Relaxed structures: CF2O3S2

In CF2O3S2, every C atom was replaced by Si, Ge, Sn or Pb. Each began in the structure of CF2O3S2, and the atoms and the lattice relaxed within its symmetry.

CF2O3S2 (P3121), relaxed in rev-vdW-DF2 (VASP):
{"group": "P3_121", "cell": {"a": 5.696, "c": 11.694}, "sites": [["C", "3a", 0, 0.3588, "2/3"], ["F", "6c", 0.1457, 0.2995, 0.5947], ["O", "3a", 0, 0.7708, "2/3"], ["O", "6c", 0.0902, 0.6391, 0.8649], ["S", "6c", 0.203, 0.6955, 0.748]]}

SiF2O3S2 (P3121), unstable to distortion according to a learned potential, relaxed in rev-vdW-DF2 (VASP):
{"group": "P3_121", "cell": {"a": 5.864, "c": 12.544}, "sites": [["F", "6c", 0.1043, 0.7902, 0.2633], ["O", "3a", 0, 0.7968, "2/3"], ["O", "6c", 0.0396, 0.6618, 0.4738], ["S", "6c", 0.1474, 0.7163, 0.7663], ["Si", "3a", 0, 0.3422, "2/3"]]}

GeF2O3S2 (P3121), unstable to distortion according to a learned potential, relaxed in rev-vdW-DF2 (VASP):
{"group": "P3_121", "cell": {"a": 6.551, "c": 11.63}, "sites": [["F", "6c", 0.127, 0.7629, 0.2801], ["Ge", "3a", 0, 0.3927, "2/3"], ["O", "3a", 0, 0.8447, "2/3"], ["O", "6c", 0.1686, 0.4169, 0.8344], ["S", "6c", 0.0056, 0.7194, 0.7912]]}

SnF2O3S2 (P3121), relaxed in rev-vdW-DF2 (VASP):
{"group": "P3_121", "cell": {"a": 5.735, "c": 13.106}, "sites": [["F", "6c", 0.0404, 0.6392, 0.2803], ["O", "3a", 0, 0.8653, "2/3"], ["O", "6c", 0.1686, 0.8065, 0.4918], ["S", "6c", 0.0832, 0.7515, 0.7749], ["Sn", "3a", 0, 0.3095, "2/3"]]}
